Relaxed structures from a DFT study of a regular Si-Si bond near the interface of SiO2 on Si(001) (model 3)

They can include metastable forms and reference structures, such as a clean host or a free molecule. Learned potentials proposed many of the starting structures, and made any amorphous part.

A reaction's end (H7O69Si133, charge +1), relaxed in r2SCAN:
209
Lattice="10.8886 0 0 0 10.8886 0 0.5359 0.1607 30.0152" pbc="T T T"
O 2.812 8.19 0.145
O 8.321 2.704 0.235
Si 4.395 4.106 0.628
Si 1.657 7.098 0.595
Si 3.931 9.313 0.619
Si 1.288 1.283 0.712
Si 9.136 9.096 0.737
Si 7.249 1.563 0.762
Si 9.437 3.774 0.817
Si 7.45 7.375 0.758
Si 2.817 5.41 1.842
Si 5.577 8.208 1.934
Si 2.834 0.034 1.963
Si 5.676 2.77 2.047
Si 8.326 5.517 1.956
Si 0.09 8.205 1.958
Si 8.299 10.844 2.087
Si 0.047 2.622 2.166
Si 4.231 1.384 3.321
Si 1.49 4.087 3.316
Si 4.222 6.761 3.253
Si 1.457 9.566 3.335
Si 6.986 4.163 3.387
Si 9.716 6.788 3.367
Si 6.842 9.564 3.401
Si 9.632 1.267 3.505
Si 2.854 8.152 4.625
Si 2.859 2.737 4.684
Si 8.295 2.737 4.748
Si 0.164 5.433 4.73
Si 5.561 5.468 4.711
Si 8.282 8.165 4.681
Si 5.534 0.04 4.758
Si 0.147 10.847 4.803
Si 1.505 1.373 6.081
Si 6.919 1.392 6.101
Si 4.213 4.094 6.065
Si 9.682 4.074 6.09
Si 1.523 6.815 6.056
Si 6.931 6.821 6.072
Si 4.175 9.516 6.053
Si 9.634 9.495 6.098
Si 5.566 2.748 7.445
Si 8.298 5.44 7.419
Si 2.866 5.457 7.436
Si 0.135 8.147 7.426
Si 5.56 8.183 7.426
Si 2.84 10.882 7.431
Si 8.289 10.897 7.44
Si 0.141 2.713 7.455
Si 4.201 1.372 8.771
Si 9.653 1.357 8.82
Si 1.509 4.079 8.792
Si 6.945 4.093 8.805
Si 4.222 6.817 8.814
Si 9.667 6.787 8.778
Si 1.477 9.521 8.795
Si 6.912 9.548 8.794
Si 11.026 5.426 10.134
Si 8.285 8.151 10.106
Si 5.547 10.929 10.139
Si 2.874 2.727 10.156
Si 8.289 2.726 10.183
Si 5.596 5.453 10.168
Si 2.844 8.179 10.171
Si 11.017 10.872 10.169
Si 1.52 1.353 11.502
Si 6.87 1.393 11.536
Si 4.244 4.086 11.53
Si 9.678 4.095 11.524
Si 1.497 6.761 11.505
Si 6.964 6.814 11.524
Si 9.62 9.489 11.482
Si 4.202 9.584 11.513
Si 11.071 2.728 12.834
Si 10.952 8.074 12.816
Si 5.587 8.219 12.817
Si 8.211 10.838 12.799
Si 2.902 5.444 12.887
Si 8.32 5.447 12.907
Si 2.86 10.924 12.929
Si 5.559 2.77 12.981
Si 9.584 1.357 14.02
Si 1.441 9.421 14.09
Si 1.572 4.041 14.236
Si 4.269 6.891 14.196
Si 6.965 4.16 14.335
Si 9.674 6.762 14.326
Si 6.896 9.524 14.268
Si 4.198 1.405 14.377
Si 10.883 10.778 15.271
Si 8.377 2.685 15.53
Si 2.807 8.177 15.519
Si 11.104 5.363 15.603
Si 5.735 5.74 15.64
Si 8.236 8.115 15.658
Si 5.572 10.901 15.678
Si 3.035 2.942 15.78
O 1.03 0.837 16.113
Si 9.348 9.801 16.723
Si 10.106 3.627 16.814
Si 7.25 1.166 16.913
Si 4.211 4.602 16.878
Si 1.803 6.542 16.876
Si 3.977 9.649 16.889
Si 0.8 1.96 17.255
O 2.316 2.552 17.27
Si 6.836 7.128 17.26
O 3.012 5.592 17.441
O 8.346 10.901 17.405
H 3.063 10.587 17.601
O 6.785 2.002 18.236
O 5.023 3.997 18.154
H 9.715 4.022 18.183
O 1.09 7.201 18.21
O 10.197 9.174 18.213
Si 5.338 8.564 18.393
H 10.749 9.921 18.538
O 11.171 1.089 18.553
Si 6.328 3.409 18.893
O 7.564 4.478 18.9
O 9.485 6.592 18.879
Si 10.675 7.652 18.993
Si 7.923 6.058 19.126
O 5.984 9.832 19.241
O 4.735 7.541 19.534
Si 10.926 1.247 20.157
O 5.88 3.124 20.401
O 9.344 1.192 20.532
O 11.051 8.171 20.454
O 0.715 2.624 20.593
O 7.732 6.331 20.725
Si 5.652 10.414 20.727
O 4.668 0.803 20.758
O 0.702 10.77 20.762
O 3.285 2.991 20.994
Si 4.555 7.681 21.147
Si 4.737 2.353 21.239
O 1.601 4.986 21.378
O 7.046 10.905 21.358
Si 1.807 3.368 21.534
O 3.029 7.288 21.505
O 4.929 9.212 21.547
Si 10.938 9.454 21.46
Si 8.592 0.267 21.654
O 9.355 9.72 21.656
O 5.516 6.677 21.958
Si 7.009 6.11 22.178
Si 2.335 6.079 22.329
O 6.986 4.551 22.633
O 5.218 2.521 22.775
O 0.798 9.162 22.835
O 1.504 2.817 23.016
O 8.75 0.969 23.082
O 3.476 5.245 23.11
O 1.332 6.681 23.433
O 7.708 6.968 23.357
Si 6.208 3.502 23.612
H 1.936 3.202 23.788
Si 0.662 8.037 23.999
O 10.009 7.73 24.252
Si 8.081 1.204 24.533
O 7.212 2.568 24.46
O 5.339 4.37 24.664
Si 3.91 5.112 24.657
Si 8.57 7.209 24.71
O 7.166 10.797 24.914
O 2.737 4.182 25.29
O 4.018 6.566 25.336
O 1.347 8.571 25.334
O 8.706 5.803 25.515
O 9.305 1.412 25.561
O 7.948 8.364 25.665
O 5.428 8.813 25.711
H 2.816 10.57 25.836
Si 6.868 9.548 25.92
O 0.75 2.676 26.146
Si 4.537 7.651 26.429
Si 2.145 9.424 26.459
Si 2.027 3.555 26.604
Si 10.155 2.228 26.662
O 9.357 3.606 26.986
Si 8.965 5.183 26.994
O 3.254 8.397 27.08
O 3.113 2.608 27.329
O 5.284 4.144 27.414
O 6.92 10.173 27.418
O 5.404 6.822 27.525
O 1.624 4.781 27.565
O 1.104 9.968 27.57
O 5.37 1.438 27.73
O 10.181 6.031 27.681
O 7.601 5.35 27.834
O 10.364 1.198 27.9
Si 4.564 2.81 28.01
Si 6.017 5.433 28.1
Si 6.146 0.224 28.487
Si 0.577 5.525 28.543
Si 11.022 10.766 28.591
O 9.909 9.736 29.175
O 1.379 6.721 29.277
H 7.697 7.299 29.34
O 5.09 10.184 29.293
O 7.21 0.92 29.476
O 4.409 3.102 29.597
O 10.908 4.441 29.595
H 2.334 2.37 29.713
O 5.755 5.35 29.703
O 0.945 0.321 29.913

A reaction's end (H7O69Si133, charge +1), relaxed in HSE06:
209
Lattice="10.8886 0 0 0 10.8886 0 0.5359 0.1607 30.0152" pbc="T T T"
O 2.828 8.188 0.177
O 8.325 2.71 0.272
Si 4.414 4.116 0.633
Si 1.674 7.096 0.618
Si 3.946 9.31 0.642
Si 1.298 1.279 0.722
Si 7.257 1.563 0.781
Si 7.47 7.38 0.795
Si 9.159 9.102 0.762
Si 9.441 3.776 0.851
Si 2.839 5.416 1.861
Si 2.837 0.028 1.98
Si 8.335 5.52 1.99
Si 0.105 8.204 1.98
Si 5.591 8.21 1.959
Si 5.682 2.772 2.058
Si 8.311 10.847 2.106
Si 0.058 2.615 2.182
Si 4.234 1.388 3.331
Si 1.502 4.089 3.324
Si 4.234 6.766 3.273
Si 6.988 4.165 3.405
Si 9.727 6.793 3.388
Si 1.466 9.566 3.355
Si 6.853 9.57 3.417
Si 9.641 1.27 3.525
Si 2.864 8.157 4.64
Si 2.867 2.743 4.693
Si 0.178 5.436 4.739
Si 5.568 5.473 4.727
Si 8.29 8.172 4.692
Si 5.542 0.048 4.765
Si 8.301 2.743 4.759
Si 0.156 10.85 4.817
Si 1.512 1.382 6.088
Si 6.924 1.4 6.108
Si 4.217 4.101 6.075
Si 9.69 4.082 6.095
Si 1.531 6.82 6.065
Si 6.939 6.829 6.08
Si 4.184 9.525 6.06
Si 9.641 9.502 6.107
Si 5.571 2.757 7.449
Si 8.307 5.448 7.422
Si 2.872 5.466 7.442
Si 0.139 8.151 7.429
Si 5.568 8.193 7.429
Si 2.848 10.892 7.433
Si 8.299 10.908 7.44
Si 0.148 2.724 7.457
Si 4.205 1.383 8.772
Si 9.658 1.373 8.818
Si 1.513 4.092 8.793
Si 6.949 4.104 8.803
Si 4.228 6.829 8.814
Si 9.674 6.793 8.782
Si 1.479 9.532 8.787
Si 6.925 9.558 8.789
Si 5.564 0.054 10.125
Si 11.032 5.435 10.139
Si 8.291 8.159 10.102
Si 2.879 2.743 10.152
Si 8.294 2.743 10.18
Si 5.6 5.465 10.163
Si 2.844 8.194 10.16
Si 11.023 10.887 10.157
Si 1.519 1.369 11.49
Si 6.875 1.41 11.528
Si 4.247 4.101 11.524
Si 9.674 4.111 11.528
Si 1.505 6.777 11.501
Si 6.965 6.826 11.517
Si 9.629 9.506 11.466
Si 4.215 9.597 11.483
Si 11.068 2.736 12.831
Si 10.958 8.1 12.802
Si 5.573 8.223 12.796
Si 8.204 10.835 12.778
Si 2.901 0.073 12.889
Si 2.907 5.459 12.88
Si 8.319 5.473 12.91
Si 5.567 2.789 12.971
Si 9.531 1.382 14.01
Si 1.526 9.417 14.031
Si 1.56 4.068 14.22
Si 4.277 6.899 14.196
Si 6.865 9.541 14.234
Si 6.959 4.182 14.331
Si 9.676 6.805 14.319
Si 4.204 1.439 14.372
Si 11.051 10.915 15.095
Si 8.364 2.709 15.534
Si 2.826 8.188 15.522
Si 11.097 5.399 15.578
Si 8.19 8.149 15.608
Si 5.739 5.757 15.652
Si 5.564 10.908 15.657
Si 3.032 2.993 15.761
O 1.066 0.936 16.059
H 10.468 10.053 16.323
Si 10.103 3.665 16.779
Si 7.222 1.184 16.894
Si 4.18 4.655 16.881
Si 1.756 6.592 16.879
Si 4.006 9.641 16.896
Si 9.141 9.605 17.074
Si 0.809 2.03 17.245
O 2.325 2.614 17.249
Si 6.884 7.099 17.278
O 2.977 5.646 17.423
O 8.34 10.953 17.414
H 3.093 10.577 17.605
H 9.682 4.038 18.138
O 0.991 7.274 18.146
O 6.687 2.013 18.182
O 4.978 4.042 18.156
Si 5.36 8.528 18.402
O 9.804 8.928 18.368
O 11.183 1.195 18.526
Si 6.261 3.406 18.889
O 7.525 4.43 18.902
O 9.553 6.362 18.986
Si 10.572 7.623 19.012
Si 7.968 5.98 19.16
O 5.987 9.802 19.239
O 4.753 7.506 19.532
Si 10.923 1.201 20.127
O 5.811 3.099 20.384
O 9.339 1.14 20.5
O 11.046 8.083 20.476
O 0.678 2.567 20.659
O 7.699 6.287 20.734
Si 5.658 10.375 20.733
O 0.706 10.728 20.707
O 4.674 0.76 20.763
O 3.244 2.913 21.044
Si 4.554 7.644 21.146
Si 4.708 2.305 21.252
O 1.59 4.931 21.411
Si 10.948 9.412 21.406
O 7.055 10.849 21.355
O 3.032 7.229 21.479
O 4.919 9.177 21.537
Si 8.606 0.224 21.636
Si 1.77 3.313 21.582
O 9.372 9.689 21.652
O 5.516 6.667 21.981
Si 7.002 6.084 22.196
Si 2.324 6.047 22.328
O 6.962 4.527 22.644
O 5.223 2.475 22.772
O 0.81 9.158 22.797
O 8.742 0.942 23.061
O 1.48 2.793 23.075
O 3.467 5.232 23.125
O 1.333 6.682 23.423
O 7.719 6.929 23.37
Si 6.196 3.465 23.613
H 1.903 3.207 23.832
Si 0.667 8.048 23.965
O 10.016 7.742 24.239
Si 8.098 1.19 24.516
O 7.213 2.541 24.452
O 5.315 4.313 24.668
Si 3.912 5.098 24.663
Si 8.591 7.204 24.709
O 7.197 10.787 24.936
O 2.726 4.206 25.321
O 4.066 6.551 25.331
O 1.352 8.587 25.301
O 9.331 1.43 25.528
O 8.751 5.809 25.527
O 7.958 8.352 25.666
O 5.447 8.81 25.735
H 2.823 10.571 25.846
Si 6.889 9.54 25.934
O 0.768 2.674 26.179
Si 4.55 7.64 26.429
Si 2.145 9.415 26.441
Si 2.041 3.555 26.631
Si 10.164 2.223 26.654
O 9.367 3.6 26.993
Si 8.988 5.18 27.001
O 3.252 8.378 27.054
O 3.142 2.614 27.338
O 5.326 4.132 27.432
O 6.93 10.168 27.433
O 5.402 6.812 27.539
O 1.639 4.758 27.618
O 1.104 9.946 27.562
O 10.203 6.013 27.705
O 5.382 1.433 27.766
O 7.621 5.366 27.833
O 10.354 1.17 27.877
Si 4.587 2.811 28.025
Si 6.039 5.433 28.106
Si 6.165 0.217 28.508
Si 0.59 5.517 28.576
Si 11.035 10.757 28.579
O 9.936 9.735 29.204
O 1.394 6.71 29.312
O 5.118 10.181 29.327
H 7.721 7.292 29.381
O 7.225 0.915 29.5
O 4.417 3.12 29.607
O 10.913 4.454 29.642
O 5.782 5.35 29.712
H 2.383 2.382 29.763
O 0.97 0.343 29.883

A reaction's end (H7O69Si133, charge +1), relaxed in HSE06:
209
Lattice="10.8886 0 0 0 10.8886 0 0.5359 0.1607 30.0152" pbc="T T T"
O 2.818 8.173 0.18
O 8.317 2.696 0.271
Si 4.396 4.106 0.641
Si 1.664 7.082 0.624
Si 1.29 1.262 0.73
Si 3.932 9.296 0.653
Si 7.246 1.553 0.785
Si 9.434 3.762 0.848
Si 7.459 7.366 0.799
Si 9.144 9.09 0.766
Si 2.828 5.405 1.871
Si 2.826 0.011 1.992
Si 8.328 5.505 1.99
Si 0.093 8.191 1.981
Si 5.582 8.197 1.964
Si 5.669 2.76 2.061
Si 8.299 10.835 2.109
Si 0.052 2.605 2.183
Si 4.227 1.373 3.337
Si 1.494 4.074 3.332
Si 4.226 6.753 3.28
Si 6.98 4.15 3.406
Si 9.719 6.777 3.39
Si 1.455 9.549 3.362
Si 6.844 9.556 3.422
Si 9.634 1.257 3.524
Si 2.856 8.141 4.646
Si 2.86 2.727 4.699
Si 0.169 5.421 4.744
Si 5.562 5.458 4.731
Si 8.283 8.157 4.695
Si 5.534 0.033 4.772
Si 8.294 2.727 4.76
Si 0.146 10.836 4.821
Si 1.506 1.364 6.092
Si 6.92 1.383 6.111
Si 4.213 4.084 6.079
Si 9.683 4.065 6.099
Si 1.525 6.803 6.071
Si 6.934 6.813 6.085
Si 4.177 9.508 6.066
Si 9.633 9.485 6.112
Si 2.868 5.447 7.446
Si 8.302 5.432 7.425
Si 0.135 8.137 7.432
Si 5.562 8.176 7.434
Si 2.842 10.875 7.439
Si 8.289 10.889 7.448
Si 0.142 2.705 7.461
Si 5.568 2.74 7.452
Si 9.656 1.349 8.822
Si 4.205 1.365 8.775
Si 1.509 4.071 8.798
Si 6.948 4.086 8.806
Si 4.223 6.811 8.818
Si 9.67 6.779 8.784
Si 1.475 9.514 8.794
Si 6.914 9.541 8.8
Si 11.029 5.42 10.138
Si 8.29 8.145 10.106
Si 5.551 10.924 10.141
Si 2.878 2.72 10.154
Si 8.293 2.72 10.18
Si 5.6 5.448 10.165
Si 2.842 8.174 10.165
Si 11.019 10.865 10.168
Si 1.525 1.345 11.496
Si 6.881 1.387 11.532
Si 4.248 4.08 11.523
Si 9.678 4.087 11.52
Si 1.499 6.761 11.504
Si 6.965 6.809 11.519
Si 9.625 9.484 11.48
Si 4.196 9.579 11.503
Si 11.072 2.715 12.822
Si 10.958 8.075 12.816
Si 5.582 8.217 12.797
Si 8.218 10.831 12.794
Si 2.912 5.445 12.874
Si 8.325 5.445 12.897
Si 2.859 10.917 12.923
Si 5.57 2.768 12.967
Si 9.608 1.333 14.02
Si 1.442 9.427 14.097
Si 1.566 4.045 14.208
Si 4.278 6.891 14.184
Si 6.888 9.513 14.242
Si 6.969 4.162 14.322
Si 9.66 6.772 14.317
Si 4.216 1.395 14.354
Si 10.841 10.721 15.303
Si 8.373 2.663 15.497
Si 2.815 8.168 15.506
Si 11.117 5.385 15.576
Si 5.753 5.755 15.63
Si 8.218 8.132 15.632
Si 3.07 2.967 15.72
Si 5.585 10.892 15.661
O 0.977 0.769 16.204
Si 10.072 3.668 16.772
Si 9.363 9.72 16.81
Si 7.272 1.144 16.897
Si 4.223 4.621 16.851
Si 1.802 6.552 16.881
Si 3.998 9.632 16.87
Si 0.815 2.052 17.142
O 2.334 2.562 17.214
Si 6.862 7.122 17.258
O 3.011 5.584 17.417
O 8.372 10.905 17.392
H 3.089 10.574 17.582
O 5.037 3.99 18.111
O 6.8 2.008 18.199
H 9.736 3.996 18.171
O 1.075 7.195 18.19
O 10.125 9.1 18.152
H 0.33 0.159 18.354
Si 5.355 8.555 18.385
O 11.216 1.107 18.587
Si 6.341 3.412 18.857
O 7.579 4.474 18.876
O 9.518 6.549 18.909
Si 10.632 7.731 18.908
Si 7.964 6.05 19.125
O 5.982 9.837 19.223
O 4.753 7.551 19.541
Si 10.921 1.29 20.279
O 5.88 3.125 20.36
O 11.056 8.198 20.398
O 0.736 2.682 20.535
O 9.347 1.262 20.588
O 4.655 0.813 20.72
O 7.726 6.301 20.722
Si 5.648 10.43 20.698
O 0.706 10.816 20.797
O 3.291 3.01 20.968
Si 4.741 2.359 21.201
Si 4.578 7.702 21.15
O 7.035 10.947 21.323
O 1.619 5.024 21.366
Si 10.919 9.447 21.405
Si 1.828 3.417 21.508
O 3.054 7.315 21.516
O 4.942 9.236 21.539
O 9.339 9.741 21.588
Si 8.573 0.272 21.657
O 5.538 6.713 21.975
Si 7.019 6.109 22.18
Si 2.34 6.116 22.328
O 6.959 4.556 22.645
O 5.213 2.515 22.737
O 0.75 9.175 22.8
O 1.483 2.828 22.963
O 8.732 0.922 23.104
O 3.457 5.262 23.118
O 1.324 6.716 23.416
O 7.743 6.946 23.358
Si 6.184 3.49 23.6
H 1.873 3.2 23.76
Si 0.653 8.071 23.981
O 10.015 7.753 24.287
O 7.188 2.549 24.437
Si 8.059 1.193 24.547
O 5.294 4.321 24.659
Si 3.887 5.099 24.661
Si 8.579 7.21 24.722
O 7.147 10.795 24.949
O 2.697 4.189 25.289
O 4.028 6.542 25.349
O 1.369 8.633 25.286
O 8.729 5.813 25.536
O 9.286 1.43 25.561
O 7.93 8.36 25.663
O 5.417 8.799 25.74
Si 6.853 9.538 25.945
H 2.842 10.591 25.898
O 0.743 2.662 26.162
Si 4.524 7.631 26.444
Si 2.144 9.431 26.462
Si 2.017 3.549 26.613
Si 10.144 2.223 26.671
O 9.358 3.606 27
Si 8.972 5.185 27.012
O 3.229 8.372 27.071
O 3.123 2.618 27.323
O 5.309 4.126 27.43
O 6.9 10.162 27.441
O 5.383 6.803 27.545
O 1.61 4.759 27.587
O 1.082 9.948 27.566
O 10.185 6.02 27.713
O 5.355 1.426 27.771
O 7.602 5.362 27.837
O 10.347 1.174 27.892
Si 4.563 2.809 28.026
Si 6.02 5.424 28.114
Si 6.139 0.214 28.519
Si 0.577 5.508 28.574
Si 11.016 10.752 28.594
O 9.914 9.727 29.204
O 1.391 6.69 29.311
O 5.096 10.175 29.336
H 7.71 7.282 29.384
O 7.208 0.913 29.499
O 4.388 3.122 29.604
O 10.902 4.434 29.628
O 5.766 5.338 29.717
H 2.372 2.348 29.754
O 0.951 0.325 29.898
